Relaxed structures from a DFT study of the W vacancy at the 1/2⟨111⟩ screw dislocation in W (Im-3m)

They can include metastable forms and reference structures, such as a clean host or a free molecule. Learned potentials proposed many of the starting structures, and made any amorphous part.

The defect in the dipole's cell (W692), relaxed in PBEsol with the first 510 atoms held:
692
Lattice="27.0911 -24.573 1.3645 27.0911 24.573 -1.3645 0 0 8.1959" pbc="T T T"
W 27.739 21.22 -1.048
W 14.846 12.286 -0.56
W 38.057 12.286 -0.622
W 18.725 10.058 -0.394
W 34.188 10.056 -0.444
W 18.725 14.513 -0.394
W 34.188 14.516 -0.444
W 18.73 5.598 -0.292
W 22.596 7.825 -0.271
W 30.321 7.82 -0.297
W 26.46 10.053 -0.285
W 22.595 12.285 -0.315
W 30.324 12.285 -0.341
W 26.46 14.517 -0.285
W 22.596 16.746 -0.27
W 30.321 16.75 -0.297
W 30.312 3.35 -0.165
W 26.457 5.587 -0.202
W 26.457 18.983 -0.201
W 30.312 21.222 -0.164
W 18.73 1.13 -0.056
W 9.648 3.382 -0.082
W 22.593 3.359 -0.137
W 26.447 1.117 -0.048
W 26.448 23.455 -0.047
W 9.663 7.834 0.073
W 18.719 -3.354 0.215
W 14.889 -1.138 0.218
W 13.558 5.616 0.33
W 13.552 10.061 0.293
W 4.501 -1.111 0.377
W 36.767 14.515 0.355
W 14.84 -5.6 0.491
W 8.349 1.134 0.536
W 17.436 7.83 0.506
W 32.897 7.823 0.546
W 17.432 12.285 0.46
W 32.9 12.285 0.502
W 32.897 16.749 0.546
W 38.052 -10.062 0.614
W 4.494 3.365 0.618
W 21.306 10.056 0.584
W 29.036 10.053 0.603
W 25.172 12.285 0.616
W 21.306 14.514 0.584
W 29.035 14.518 0.603
W 13.577 1.143 0.677
W 17.444 3.369 0.681
W 21.307 5.595 0.679
W 29.031 5.586 0.688
W 25.172 7.822 0.658
W 25.172 16.748 0.659
W 29.031 18.985 0.689
W 10.966 -7.831 0.756
W 10.956 -3.378 0.835
W 25.167 3.355 0.781
W 25.166 21.217 0.783
W 21.302 1.125 0.865
W 29.02 1.113 0.852
W 8.365 5.604 0.854
W 7.092 -5.594 1.009
W 29.011 -3.359 1.044
W 17.446 -1.116 1.026
W 25.157 -1.118 0.955
W 25.147 -18.984 1.107
W 25.147 -5.588 1.108
W 21.292 -3.351 1.072
W 12.257 3.415 1.137
W 12.257 7.837 1.137
W 32.874 -18.973 1.198
W 29.008 -16.746 1.177
W 25.144 -14.517 1.191
W 21.28 -12.286 1.248
W 29.009 -12.286 1.222
W 25.144 -10.054 1.192
W 21.283 -7.821 1.204
W 29.009 -7.825 1.177
W 32.874 -5.599 1.199
W 7.067 -1.116 1.246
W 32.879 -14.514 1.3
W 32.879 -10.059 1.301
W 17.422 -5.593 1.263
W 16.141 10.059 1.327
W 35.477 12.286 1.317
W 16.141 14.512 1.328
W 17.416 -10.056 1.35
W 13.556 -3.378 1.437
W 3.211 1.126 1.408
W 16.149 5.603 1.419
W 35.476 16.746 1.351
W 13.547 -12.287 1.528
W 36.758 -12.287 1.467
W 13.547 -7.831 1.515
W 20.017 7.828 1.501
W 23.884 10.054 1.53
W 31.611 10.053 1.461
W 20.015 12.285 1.454
W 27.748 12.285 1.518
W 23.884 14.516 1.531
W 31.611 14.518 1.461
W 10.935 1.141 1.594
W 7.069 3.37 1.591
W 23.882 5.591 1.617
W 31.605 5.588 1.551
W 27.747 7.82 1.56
W 27.747 16.75 1.561
W 23.882 18.98 1.618
W 31.605 18.983 1.552
W 40.643 -10.062 1.658
W 16.163 1.133 1.737
W 20.019 3.365 1.655
W 27.739 3.351 1.683
W 27.739 21.22 1.684
W 9.673 -5.6 1.781
W 23.876 1.121 1.778
W 27.728 -23.452 1.859
W 20.012 -1.111 1.896
W 27.729 -1.121 1.861
W 10.956 5.617 1.943
W 27.721 -18.98 2.021
W 27.722 -5.591 2.021
W 23.865 -3.352 1.955
W 31.585 -3.365 1.984
W 23.857 -16.751 2.078
W 31.587 -16.744 2.137
W 27.72 -14.516 2.108
W 23.856 -12.286 2.12
W 27.72 -10.055 2.108
W 23.857 -7.821 2.079
W 31.587 -7.828 2.138
W 19.999 -5.588 2.088
W 5.793 -3.355 2.058
W 16.145 -3.365 2.138
W 9.624 -1.138 2.056
W 38.057 12.286 2.11
W 31.589 -12.286 2.185
W 19.993 -10.054 2.177
W 1.929 -1.114 2.218
W 14.85 7.834 2.201
W 14.846 12.286 2.172
W 35.463 -14.513 2.311
W 16.127 -12.286 2.321
W 35.463 -10.06 2.311
W 16.128 -7.826 2.288
W 5.783 1.13 2.329
W 18.725 10.058 2.338
W 34.188 10.056 2.288
W 18.725 14.513 2.338
W 34.188 14.516 2.288
W 14.865 3.382 2.354
W 18.73 5.598 2.44
W 30.321 7.82 2.435
W 26.46 10.053 2.447
W 22.595 12.285 2.417
W 30.324 12.285 2.391
W 26.46 14.517 2.447
W 30.321 16.75 2.435
W 39.348 -12.287 2.501
W 12.256 -10.059 2.502
W 12.257 -5.603 2.502
W 12.258 -1.144 2.499
W 26.457 5.587 2.53
W 22.596 7.825 2.461
W 22.596 16.746 2.462
W 26.457 18.983 2.531
W 9.648 3.382 2.65
W 22.593 3.359 2.595
W 30.312 3.35 2.567
W 30.312 21.222 2.568
W 18.73 1.13 2.676
W 26.447 1.117 2.684
W 26.448 23.455 2.685
W 22.584 -1.114 2.787
W 30.302 -1.126 2.774
W 9.663 7.834 2.805
W 26.437 -21.217 2.856
W 8.368 -3.366 2.867
W 18.719 -3.354 2.947
W 26.438 -3.355 2.857
W 30.297 -18.976 2.959
W 26.432 -16.749 2.979
W 22.568 -14.518 3.035
W 26.432 -12.285 3.023
W 22.568 -10.053 3.035
W 26.432 -7.823 2.98
W 22.573 -5.587 2.95
W 30.297 -5.596 2.959
W 14.889 -1.138 2.95
W 13.552 10.061 3.025
W 34.168 -16.743 3.132
W 30.298 -14.515 3.054
W 18.704 -12.286 3.137
W 30.298 -10.057 3.055
W 18.707 -7.823 3.093
W 34.168 -7.831 3.133
W 4.501 -1.111 3.109
W 13.558 5.616 3.062
W 36.767 14.515 3.087
W 34.172 -12.286 3.178
W 14.84 -5.6 3.223
W 17.436 7.83 3.238
W 17.432 12.285 3.192
W 32.9 12.285 3.234
W 38.052 -14.512 3.345
W 14.837 -10.058 3.283
W 38.052 -10.062 3.346
W 8.349 1.134 3.268
W 32.897 7.823 3.278
W 21.306 10.056 3.316
W 29.036 10.053 3.335
W 25.172 12.285 3.348
W 21.306 14.514 3.316
W 29.035 14.518 3.335
W 32.897 16.749 3.278
W 13.577 1.143 3.409
W 4.494 3.365 3.35
W 17.444 3.369 3.413
W 21.307 5.595 3.411
W 29.031 5.586 3.42
W 25.172 7.822 3.39
W 25.172 16.748 3.391
W 29.031 18.985 3.421
W 10.966 -7.831 3.488
W 25.167 3.355 3.513
W 25.166 21.217 3.515
W 10.956 -3.378 3.567
W 21.302 1.125 3.597
W 29.02 1.113 3.584
W 8.365 5.604 3.586
W 7.092 -5.594 3.741
W 25.157 -1.118 3.687
W 29.011 -21.213 3.774
W 25.147 -18.984 3.839
W 25.147 -5.588 3.84
W 21.292 -3.351 3.804
W 29.011 -3.359 3.776
W 17.446 -1.116 3.758
W 32.874 -18.973 3.93
W 29.008 -16.746 3.909
W 25.144 -14.517 3.923
W 25.144 -10.054 3.924
W 21.283 -7.821 3.936
W 29.009 -7.825 3.909
W 32.874 -5.599 3.931
W 12.257 3.415 3.869
W 12.257 7.837 3.869
W 32.879 -14.514 4.032
W 21.28 -12.286 3.98
W 29.009 -12.286 3.954
W 32.879 -10.059 4.033
W 17.422 -5.593 3.995
W 7.067 -1.116 3.978
W 35.477 12.286 4.049
W 17.416 -10.056 4.082
W 3.211 1.126 4.14
W 16.141 10.059 4.059
W 16.141 14.512 4.06
W 35.476 16.746 4.083
W 36.758 -12.287 4.199
W 13.547 -7.831 4.247
W 13.556 -3.378 4.169
W 16.149 5.603 4.151
W 20.017 7.828 4.233
W 31.611 10.053 4.193
W 20.015 12.285 4.186
W 31.611 14.518 4.193
W 13.547 -12.287 4.26
W 10.935 1.141 4.326
W 7.069 3.37 4.323
W 23.882 5.591 4.349
W 31.605 5.588 4.283
W 27.747 7.82 4.292
W 23.884 10.054 4.262
W 27.748 12.285 4.25
W 23.884 14.516 4.263
W 27.747 16.75 4.293
W 31.605 18.983 4.283
W 40.643 -10.062 4.39
W 20.019 3.365 4.387
W 27.739 3.351 4.415
W 23.882 18.98 4.35
W 27.739 21.22 4.416
W 9.673 -5.6 4.513
W 16.163 1.133 4.469
W 23.876 1.121 4.51
W 27.728 -23.452 4.591
W 20.012 -1.111 4.628
W 27.729 -1.121 4.593
W 23.865 -3.352 4.687
W 31.585 -3.365 4.716
W 10.956 5.617 4.675
W 27.721 -18.98 4.753
W 23.857 -16.751 4.81
W 27.72 -14.516 4.84
W 27.72 -10.055 4.84
W 23.857 -7.821 4.811
W 19.999 -5.588 4.82
W 27.722 -5.591 4.753
W 5.793 -3.355 4.79
W 9.624 -1.138 4.788
W 38.057 12.286 4.842
W 31.587 -16.744 4.869
W 23.856 -12.286 4.852
W 31.589 -12.286 4.917
W 19.993 -10.054 4.909
W 31.587 -7.828 4.87
W 16.145 -3.365 4.87
W 14.85 7.834 4.933
W 14.846 12.286 4.904
W 35.463 -14.513 5.043
W 35.463 -10.06 5.043
W 16.128 -7.827 5.02
W 1.929 -1.114 4.95
W 34.188 10.056 5.02
W 34.188 14.516 5.02
W 16.127 -12.286 5.053
W 5.783 1.13 5.061
W 14.865 3.382 5.086
W 18.725 10.058 5.07
W 22.595 12.285 5.149
W 30.324 12.285 5.123
W 18.725 14.513 5.07
W 39.348 -12.287 5.233
W 12.256 -10.059 5.234
W 12.257 -5.603 5.234
W 12.258 -1.144 5.231
W 18.73 5.598 5.172
W 22.596 7.825 5.193
W 30.321 7.82 5.167
W 26.46 10.053 5.179
W 26.46 14.517 5.179
W 22.596 16.746 5.194
W 30.321 16.75 5.167
W 22.593 3.359 5.327
W 30.312 3.35 5.299
W 26.457 5.587 5.262
W 26.457 18.983 5.263
W 30.312 21.222 5.3
W 18.73 1.13 5.408
W 26.447 1.117 5.416
W 9.648 3.382 5.382
W 26.448 23.455 5.417
W 22.584 -1.114 5.519
W 30.302 -1.126 5.506
W 9.663 7.834 5.537
W 26.437 -21.217 5.588
W 8.368 -3.366 5.599
W 26.438 -3.355 5.589
W 30.297 -18.976 5.691
W 26.432 -16.749 5.711
W 26.432 -7.823 5.712
W 22.573 -5.587 5.682
W 30.297 -5.596 5.691
W 18.719 -3.354 5.679
W 14.889 -1.138 5.682
W 22.568 -14.518 5.767
W 30.298 -14.515 5.786
W 26.432 -12.285 5.755
W 22.568 -10.053 5.767
W 30.298 -10.057 5.786
W 18.707 -7.823 5.825
W 4.501 -1.111 5.841
W 13.558 5.616 5.794
W 13.552 10.061 5.757
W 36.767 14.515 5.819
W 34.168 -16.743 5.864
W 18.704 -12.286 5.869
W 34.172 -12.286 5.91
W 34.168 -7.831 5.865
W 17.432 12.285 5.924
W 14.837 -10.058 6.015
W 14.84 -5.6 5.955
W 8.349 1.134 6
W 17.436 7.83 5.97
W 32.897 7.823 6.01
W 21.306 10.056 6.048
W 32.9 12.285 5.966
W 21.306 14.514 6.048
W 32.897 16.749 6.01
W 38.052 -14.512 6.077
W 38.052 -10.062 6.078
W 13.577 1.143 6.141
W 4.494 3.365 6.082
W 17.444 3.369 6.145
W 21.307 5.595 6.143
W 25.172 7.822 6.122
W 29.036 10.053 6.067
W 25.172 12.285 6.08
W 29.035 14.518 6.067
W 25.172 16.748 6.123
W 10.966 -7.831 6.22
W 25.167 3.355 6.245
W 29.031 5.586 6.152
W 29.031 18.985 6.153
W 25.166 21.217 6.247
W 10.956 -3.378 6.299
W 21.302 1.125 6.329
W 29.02 1.113 6.316
W 8.365 5.604 6.318
W 25.157 -1.118 6.419
W 29.011 -21.213 6.506
W 7.092 -5.594 6.473
W 21.292 -3.351 6.536
W 29.011 -3.359 6.508
W 17.446 -1.116 6.49
W 25.147 -18.984 6.571
W 29.008 -16.746 6.641
W 29.009 -7.825 6.641
W 25.147 -5.588 6.572
W 12.257 3.415 6.601
W 12.257 7.837 6.601
W 32.874 -18.973 6.662
W 25.144 -14.517 6.655
W 21.28 -12.286 6.712
W 29.009 -12.286 6.686
W 25.144 -10.054 6.655
W 21.283 -7.821 6.668
W 17.422 -5.593 6.727
W 32.874 -5.599 6.663
W 7.067 -1.116 6.71
W 32.879 -14.514 6.764
W 17.416 -10.056 6.814
W 32.879 -10.059 6.765
W 16.141 10.059 6.791
W 35.477 12.286 6.781
W 16.141 14.512 6.792
W 35.476 16.746 6.815
W 36.758 -12.287 6.931
W 13.556 -3.378 6.901
W 3.211 1.126 6.872
W 16.149 5.603 6.883
W 31.611 10.053 6.925
W 20.015 12.285 6.918
W 31.611 14.518 6.926
W 13.547 -12.287 6.992
W 13.547 -7.831 6.979
W 31.605 5.588 7.015
W 20.017 7.828 6.965
W 27.747 7.82 7.024
W 23.884 10.054 6.994
W 27.748 12.285 6.982
W 23.884 14.516 6.995
W 27.747 16.75 7.025
W 31.605 18.983 7.016
W 40.643 -10.062 7.122
W 10.935 1.141 7.058
W 7.069 3.37 7.055
W 20.019 3.365 7.119
W 27.739 3.351 7.147
W 23.882 5.591 7.081
W 23.882 18.98 7.082
W 9.673 -5.6 7.245
W 16.163 1.133 7.201
W 23.876 1.121 7.242
W 27.728 -23.452 7.323
W 27.729 -1.121 7.325
W 23.865 -3.352 7.419
W 31.585 -3.365 7.448
W 20.012 -1.111 7.36
W 10.956 5.617 7.407
W 27.721 -18.98 7.485
W 23.857 -16.751 7.542
W 23.857 -7.821 7.543
W 27.722 -5.591 7.485
W 5.793 -3.355 7.522
W 9.624 -1.138 7.52
W 31.587 -16.744 7.601
W 27.72 -14.516 7.572
W 23.856 -12.286 7.584
W 31.589 -12.286 7.649
W 19.993 -10.054 7.641
W 27.72 -10.055 7.572
W 31.587 -7.828 7.602
W 19.999 -5.588 7.552
W 16.145 -3.365 7.602
W 1.929 -1.114 7.682
W 14.85 7.834 7.665
W 35.463 -14.513 7.775
W 16.127 -12.286 7.785
W 35.463 -10.06 7.775
W 16.128 -7.827 7.752
W 5.783 1.13 7.793
W 14.865 3.382 7.819
W 39.348 -12.287 7.966
W 12.256 -10.059 7.966
W 12.257 -5.603 7.966
W 12.258 -1.144 7.963
W 30.302 -1.126 8.238
W 26.437 -21.217 8.32
W 8.368 -3.366 8.331
W 26.438 -3.355 8.321
W 22.584 -1.114 8.251
W 30.297 -18.976 8.423
W 26.432 -16.749 8.443
W 26.432 -7.823 8.444
W 22.573 -5.587 8.414
W 30.297 -5.596 8.423
W 22.568 -14.518 8.499
W 30.298 -14.515 8.518
W 26.432 -12.285 8.487
W 22.568 -10.053 8.499
W 30.298 -10.057 8.519
W 34.168 -16.743 8.596
W 18.704 -12.286 8.601
W 34.172 -12.286 8.642
W 18.707 -7.823 8.557
W 34.168 -7.831 8.597
W 14.837 -10.058 8.748
W 38.052 -14.512 8.809
W 29.011 -21.213 9.238
W 44.508 5.589 -0.088
W 40.636 3.372 0.105
W 34.165 -3.368 0.226
W 38.046 -1.145 0.23
W 40.64 7.825 0.161
W 47.105 -3.362 0.277
W 43.235 -1.09 0.32
W 50.964 -1.122 0.408
W 36.767 5.595 0.429
W 36.768 10.056 0.359
W 47.075 1.107 0.514
W 38.051 -5.607 0.565
W 36.722 1.13 0.711
W 32.887 3.352 0.697
W 47.085 5.586 0.727
W 21.306 18.978 0.675
W 41.94 -7.831 0.828
W 43.22 3.357 0.78
W 43.217 7.821 0.933
W 41.956 -3.373 0.959
W 32.878 -1.131 0.965
W 45.819 -5.597 1.063
W 39.348 10.056 1.143
W 21.28 -16.754 1.205
W 49.681 -3.359 1.224
W 39.327 1.156 1.218
W 39.35 5.597 1.156
W 36.747 -3.377 1.277
W 45.807 -1.129 1.289
W 17.414 -14.519 1.354
W 36.755 -7.831 1.435
W 49.666 1.113 1.415
W 35.477 7.824 1.357
W 35.461 3.361 1.515
W 20.017 16.745 1.499
W 41.968 1.149 1.555
W 45.8 3.354 1.583
W 40.647 -5.61 1.68
W 31.595 1.11 1.746
W 44.526 -7.829 1.865
W 35.447 -1.134 1.909
W 41.928 5.596 1.881
W 41.928 10.054 1.924
W 23.861 -21.222 1.953
W 44.526 -3.357 2.022
W 40.669 -1.139 1.953
W 38.059 7.825 2.136
W 19.991 -14.521 2.18
W 35.457 -5.601 2.216
W 48.387 -1.123 2.219
W 38.044 3.375 2.235
W 52.244 1.117 2.319
W 44.518 1.114 2.37
W 48.377 3.346 2.434
W 34.184 5.59 2.383
W 39.348 -7.835 2.496
W 39.348 -3.407 2.478
W 34.163 1.113 2.622
W 44.502 5.581 2.643
W 43.238 -5.601 2.77
W 40.645 3.368 2.833
W 40.637 7.824 2.895
W 22.569 -18.988 2.95
W 34.164 -3.368 2.958
W 47.104 -3.363 3.01
W 38.035 -1.138 2.96
W 18.704 -16.753 3.099
W 43.246 -1.131 3.075
W 50.963 -1.122 3.14
W 36.768 10.055 3.091
W 47.087 1.107 3.249
W 36.767 5.596 3.164
W 38.046 -5.612 3.299
W 36.723 1.134 3.443
W 32.888 3.352 3.43
W 21.306 18.977 3.407
W 43.225 3.35 3.527
W 47.082 5.586 3.46
W 41.941 -7.833 3.56
W 41.952 -3.385 3.688
W 32.878 -1.13 3.699
W 43.219 7.819 3.668
W 45.818 -5.596 3.794
W 21.28 -16.754 3.938
W 39.354 5.588 3.895
W 39.349 10.056 3.875
W 36.742 -3.377 4.01
W 49.681 -3.359 3.956
W 45.817 -1.131 4.019
W 39.347 1.141 3.966
W 17.414 -14.52 4.087
W 49.67 1.113 4.148
W 35.478 7.823 4.089
W 36.755 -7.832 4.167
W 35.465 3.36 4.249
W 20.016 16.745 4.23
W 41.983 1.121 4.341
W 45.805 3.345 4.311
W 40.646 -5.613 4.413
W 31.596 1.11 4.479
W 44.526 -7.829 4.597
W 35.45 -1.13 4.642
W 41.926 5.586 4.611
W 23.861 -21.222 4.684
W 40.67 -1.166 4.699
W 41.928 10.054 4.656
W 44.531 -3.365 4.761
W 19.991 -14.521 4.912
W 35.457 -5.6 4.95
W 38.059 7.827 4.866
W 48.387 -1.126 4.954
W 38.057 3.374 4.964
W 44.521 1.105 5.118
W 52.243 1.117 5.051
W 34.185 5.589 5.115
W 39.347 -7.836 5.229
W 39.344 -3.406 5.211
W 48.378 3.348 5.166
W 34.169 1.114 5.356
W 44.496 5.57 5.378
W 43.238 -5.6 5.504
W 40.676 3.338 5.587
W 40.639 7.824 5.627
W 22.569 -18.988 5.682
W 34.164 -3.367 5.691
W 47.106 -3.362 5.743
W 38.035 -1.126 5.692
W 18.702 -16.756 5.831
W 43.244 -1.139 5.803
W 36.768 10.055 5.824
W 50.963 -1.122 5.873
W 36.768 5.596 5.895
W 38.048 -5.611 6.035
W 47.097 1.109 5.98
W 21.306 18.978 6.139
W 36.757 1.137 6.175
W 32.889 3.351 6.161
W 47.081 5.581 6.191
W 41.94 -7.831 6.293
W 43.218 3.314 6.265
W 41.954 -3.376 6.425
W 32.879 -1.131 6.43
W 43.216 7.817 6.397
W 45.819 -5.596 6.526
W 39.351 5.601 6.618
W 39.349 10.056 6.607
W 21.28 -16.754 6.67
W 36.749 -3.373 6.742
W 49.681 -3.359 6.689
W 39.445 1.127 6.693
W 17.415 -14.518 6.819
W 45.809 -1.126 6.754
W 35.478 7.823 6.821
W 36.755 -7.831 6.899
W 49.667 1.113 6.883
W 45.799 3.347 7.045
W 35.469 3.359 6.978
W 20.016 16.745 6.962
W 40.648 -5.605 7.146
W 31.596 1.11 7.21
W 44.525 -7.829 7.328
W 41.929 5.586 7.342
W 23.861 -21.221 7.418
W 35.454 -1.13 7.372
W 40.703 -1.051 7.419
W 41.928 10.054 7.388
W 44.534 -3.366 7.495
W 19.991 -14.521 7.644
W 38.06 7.826 7.6
W 35.458 -5.599 7.681
W 48.383 -1.125 7.686
W 38.053 3.372 7.694
W 44.484 1.125 7.829
W 52.244 1.117 7.783
W 34.185 5.589 7.846
W 39.366 -3.381 7.943
W 48.371 3.346 7.898
W 39.348 -7.834 7.961
W 34.165 1.114 8.082
W 43.239 -5.6 8.235
W 22.569 -18.988 8.414
W 18.703 -16.756 8.56
